Relaxed structures: R-3m BaTiF6(11-20) on P63/mmc MoTe2(0001)

3 cells of BaTiF6(11-20) on 8 of MoTe2(0001), with [0001] along [11-20]; the film is strained by −1.2% and −3.5% in the plane and +1.7% along its normal. The learned potential PET-MAD placed the film on the substrate, for up to three pairs of terminations. DFT then relaxed up to 6 Å on each side of the interface, with the rest of the substrate held and the rest of the film rigid, and the same atoms of each slab alone.

The interface (15 Ba, 90 F, 32 Mo, 64 Te and 15 Ti atoms), relaxed in r2SCAN+rVV10:
216
Lattice="7.0916 0 0 0 12.2831 0 0 0 60.48" pbc="T T F"
Te 1.768 1.024 7.547
Te 5.314 1.024 7.547
Te 3.541 4.094 7.547
Te 7.087 4.094 7.547
Te 1.768 7.165 7.547
Te 5.314 7.165 7.547
Te 3.541 10.236 7.547
Te 7.087 10.236 7.547
Mo 3.539 2.048 9.336
Mo 7.085 2.048 9.336
Mo 1.766 5.119 9.336
Mo 5.312 5.119 9.336
Mo 3.539 8.19 9.336
Mo 7.085 8.19 9.336
Mo 1.766 11.26 9.336
Mo 5.312 11.26 9.336
Te 1.767 1.024 11.13
Te 5.313 1.024 11.13
Te 3.54 4.094 11.13
Te 7.086 4.094 11.13
Te 1.767 7.165 11.13
Te 5.313 7.165 11.13
Te 3.54 10.236 11.13
Te 7.086 10.236 11.13
Te 0 2.047 14.608
Te 3.546 2.047 14.608
Te 1.773 5.118 14.608
Te 5.319 5.118 14.608
Te 0 8.189 14.608
Te 3.546 8.189 14.608
Te 1.773 11.259 14.608
Te 5.319 11.259 14.608
Mo 1.773 1.024 16.403
Mo 5.319 1.024 16.403
Mo 0 4.094 16.403
Mo 3.546 4.094 16.403
Mo 1.773 7.165 16.403
Mo 5.319 7.165 16.403
Mo 0 10.236 16.403
Mo 3.546 10.236 16.403
Te 0 2.047 18.198
Te 3.546 2.047 18.198
Te 1.773 5.118 18.198
Te 5.319 5.118 18.198
Te 0 8.189 18.198
Te 3.546 8.189 18.198
Te 1.773 11.259 18.198
Te 5.319 11.259 18.198
Te 1.773 1.024 21.727
Te 5.319 1.024 21.727
Te 0 4.094 21.727
Te 3.546 4.094 21.727
Te 1.773 7.165 21.727
Te 5.319 7.165 21.727
Te 0 10.236 21.727
Te 3.546 10.236 21.727
Mo 0 2.047 23.523
Mo 3.546 2.047 23.523
Mo 1.773 5.118 23.523
Mo 5.319 5.118 23.523
Mo 0 8.189 23.523
Mo 3.546 8.189 23.523
Mo 1.773 11.259 23.523
Mo 5.319 11.259 23.523
Te 1.773 1.024 25.318
Te 5.319 1.024 25.318
Te 0 4.094 25.318
Te 3.546 4.094 25.318
Te 1.773 7.165 25.318
Te 5.319 7.165 25.318
Te 0 10.236 25.318
Te 3.546 10.236 25.318
Te 0.006 2.059 28.794
Te 3.551 2.059 28.795
Te 1.77 5.142 28.785
Te 5.312 5.141 28.781
Te 0.003 8.216 28.797
Te 3.547 8.217 28.797
Te 1.784 11.276 28.808
Te 5.329 11.275 28.806
Mo 1.781 1.044 30.592
Mo 5.325 1.043 30.592
Mo 3.542 4.113 30.574
Mo 7.084 4.118 30.57
Mo 1.773 7.187 30.586
Mo 5.319 7.185 30.578
Mo 0.011 10.256 30.598
Mo 3.557 10.256 30.603
Te 0.007 2.085 32.365
Te 3.55 2.078 32.385
Te 1.763 5.131 32.354
Te 5.308 5.139 32.368
Te 3.554 8.194 32.373
Te 7.085 8.202 32.385
Te 1.782 11.283 32.4
Te 5.337 11.281 32.386
F 6.815 4.192 35.239
F 4.301 0.099 35.29
F 1.978 8.293 35.253
F 6.788 1.393 35.434
F 4.428 9.622 35.371
F 2.151 5.586 35.49
F 2.014 3.203 36.305
F 4.348 7.304 36.317
F 6.643 11.363 36.343
Ti 5.557 0.602 36.535
Ti 0.917 4.713 36.527
Ti 3.23 8.812 36.493
Ba 2.014 0.637 36.73
F 4.511 2.154 36.7
Ba 4.46 4.737 36.727
F 6.887 6.219 36.692
Ba 6.776 8.808 36.721
F 2.139 10.334 36.694
F 6.892 3.882 37.813
F 2.142 7.972 37.8
F 4.451 12.087 37.842
F 4.34 9.37 37.927
F 6.674 1.129 37.979
F 2.002 5.207 38.003
F 2.113 2.064 39.014
F 4.486 6.146 39.016
F 6.842 10.236 39.017
F 4.369 3.487 39.113
F 6.735 7.575 39.108
F 1.994 11.676 39.11
F 4.346 1.199 40.289
Ba 6.786 2.665 40.307
F 6.713 5.29 40.276
Ba 2.063 6.762 40.297
F 1.987 9.388 40.274
Ba 4.42 10.857 40.303
F 6.824 0.056 40.448
Ti 3.24 2.693 40.379
Ti 5.606 6.784 40.38
F 4.466 8.248 40.437
Ti 0.875 10.877 40.379
F 2.1 4.154 40.454
F 2.139 1.922 41.662
F 4.396 3.367 41.663
F 4.503 6.017 41.662
F 6.76 7.461 41.663
F 6.867 10.111 41.662
F 2.032 11.556 41.663
F 6.759 1.324 42.789
F 6.863 3.975 42.788
F 2.031 5.418 42.789
F 2.135 8.069 42.788
F 4.395 9.513 42.789
F 4.499 12.164 42.788
Ba 2.085 0.602 44.093
Ti 5.63 0.6 44.093
F 4.503 2.067 44.096
F 2.031 3.228 44.091
Ti 0.903 4.694 44.093
Ba 4.449 4.697 44.093
F 6.867 6.161 44.096
F 4.395 7.322 44.091
Ti 3.267 8.788 44.093
Ba 6.813 8.791 44.093
F 2.14 10.256 44.096
F 6.758 11.416 44.091
F 6.76 1.32 45.399
F 6.867 3.97 45.398
F 2.032 5.414 45.399
F 2.139 8.064 45.398
F 4.396 9.509 45.399
F 4.503 12.158 45.398
F 2.135 1.928 46.524
F 4.395 3.371 46.525
F 4.499 6.022 46.524
F 6.759 7.465 46.525
F 6.863 10.117 46.524
F 2.031 11.56 46.525
F 6.867 0.02 47.832
F 4.395 1.181 47.827
Ti 3.267 2.647 47.83
Ba 6.813 2.649 47.83
F 2.14 4.114 47.832
F 6.758 5.275 47.827
Ba 2.085 6.744 47.83
Ti 5.63 6.741 47.83
F 4.503 8.208 47.832
F 2.031 9.369 47.827
Ti 0.903 10.836 47.83
Ba 4.449 10.838 47.83
F 2.139 1.922 49.121
F 4.39 3.365 49.128
F 4.503 6.017 49.121
F 6.754 7.459 49.128
F 6.867 10.111 49.121
F 2.026 11.553 49.128
F 6.73 1.298 50.315
F 6.895 4.026 50.307
F 2.002 5.392 50.315
F 2.168 8.12 50.307
F 4.366 9.487 50.315
F 4.531 12.215 50.307
Ba 2.086 0.605 51.469
Ba 4.45 4.699 51.469
Ba 6.814 8.794 51.469
Ti 5.631 0.606 51.702
F 4.551 2.145 51.709
F 1.983 3.161 51.684
Ti 0.903 4.7 51.702
F 6.914 6.24 51.709
F 4.347 7.256 51.684
Ti 3.267 8.794 51.702
F 2.187 10.334 51.709
F 6.711 11.35 51.684
F 6.859 1.243 52.9
F 6.767 4.043 52.888
F 2.131 5.337 52.9
F 2.039 8.137 52.888
F 4.495 9.432 52.9
F 4.403 12.231 52.888

The strained slab of R-3m BaTiF6(11-20) alone (15 Ba, 90 F and 15 Ti atoms), relaxed in r2SCAN+rVV10:
120
Lattice="7.0916 0 0 0 12.2831 0 0 0 30.72" pbc="T T F"
F 6.894 1.148 6.543
F 2.165 5.241 6.542
F 4.528 9.336 6.541
F 6.785 3.941 6.646
F 4.417 12.134 6.648
F 2.056 8.033 6.652
F 2.191 10.329 7.649
F 4.561 2.143 7.652
F 6.918 6.233 7.652
Ti 5.646 0.611 7.765
Ti 0.917 4.704 7.765
Ti 3.282 8.801 7.767
F 1.996 3.17 7.937
F 4.36 7.266 7.939
F 6.718 11.355 7.932
Ba 2.099 0.595 8.05
Ba 6.828 8.782 8.05
Ba 4.462 4.691 8.051
F 6.747 1.396 9.106
F 2.014 5.497 9.104
F 4.38 9.594 9.104
F 4.537 0.045 9.211
F 6.902 4.133 9.21
F 2.175 8.234 9.214
F 4.4 3.286 10.336
F 6.764 7.381 10.337
F 2.036 11.474 10.336
F 2.148 1.858 10.409
F 4.511 5.953 10.409
F 6.875 10.049 10.409
F 6.897 0.028 11.599
Ba 6.822 2.65 11.582
F 2.17 4.122 11.597
Ba 2.094 6.745 11.584
F 4.533 8.217 11.597
Ba 4.457 10.839 11.583
F 4.411 1.163 11.725
Ti 3.277 2.631 11.692
F 6.774 5.258 11.724
Ti 5.64 6.726 11.692
F 2.046 9.352 11.726
Ti 0.913 10.82 11.692
F 2.128 1.941 12.968
F 4.385 3.386 12.969
F 4.492 6.035 12.968
F 6.749 7.48 12.969
F 6.856 10.13 12.968
F 2.021 11.574 12.969
F 6.748 1.343 14.095
F 6.852 3.994 14.094
F 2.021 5.437 14.095
F 2.124 8.088 14.094
F 4.384 9.531 14.095
F 4.488 12.182 14.094
Ba 2.074 0.621 15.4
Ti 5.62 0.618 15.4
F 4.492 2.086 15.402
F 2.02 3.246 15.397
Ti 0.892 4.713 15.4
Ba 4.438 4.715 15.4
F 6.856 6.18 15.402
F 4.384 7.341 15.397
Ti 3.256 8.807 15.4
Ba 6.802 8.809 15.4
F 2.129 10.274 15.402
F 6.747 11.435 15.397
F 6.749 1.339 16.705
F 6.856 3.988 16.704
F 2.021 5.433 16.705
F 2.128 8.082 16.704
F 4.385 9.527 16.705
F 4.492 12.177 16.704
F 2.124 1.946 17.83
F 4.384 3.39 17.831
F 4.488 6.041 17.83
F 6.748 7.484 17.831
F 6.852 10.135 17.83
F 2.021 11.578 17.831
F 6.856 0.038 19.138
F 4.384 1.199 19.133
Ti 3.256 2.665 19.136
Ba 6.802 2.668 19.136
F 2.129 4.133 19.138
F 6.747 5.293 19.133
Ba 2.074 6.762 19.136
Ti 5.62 6.76 19.136
F 4.492 8.227 19.138
F 2.02 9.388 19.133
Ti 0.892 10.854 19.136
Ba 4.438 10.857 19.136
F 2.128 1.941 20.427
F 4.379 3.383 20.434
F 4.492 6.035 20.427
F 6.743 7.478 20.434
F 6.856 10.13 20.427
F 2.015 11.572 20.434
F 6.719 1.317 21.621
F 6.884 4.045 21.613
F 1.991 5.411 21.621
F 2.157 8.139 21.613
F 4.355 9.505 21.621
F 4.521 12.233 21.613
Ba 2.075 0.624 22.775
Ba 4.439 4.718 22.775
Ba 6.803 8.812 22.775
Ti 5.62 0.624 23.009
F 4.54 2.164 23.015
F 1.972 3.18 22.991
Ti 0.892 4.719 23.009
F 6.903 6.258 23.015
F 4.336 7.274 22.991
Ti 3.256 8.813 23.009
F 2.176 10.353 23.015
F 6.7 11.368 22.991
F 6.848 1.262 24.206
F 6.756 4.061 24.194
F 2.12 5.356 24.206
F 2.028 8.156 24.194
F 4.484 9.45 24.206
F 4.392 12.25 24.194
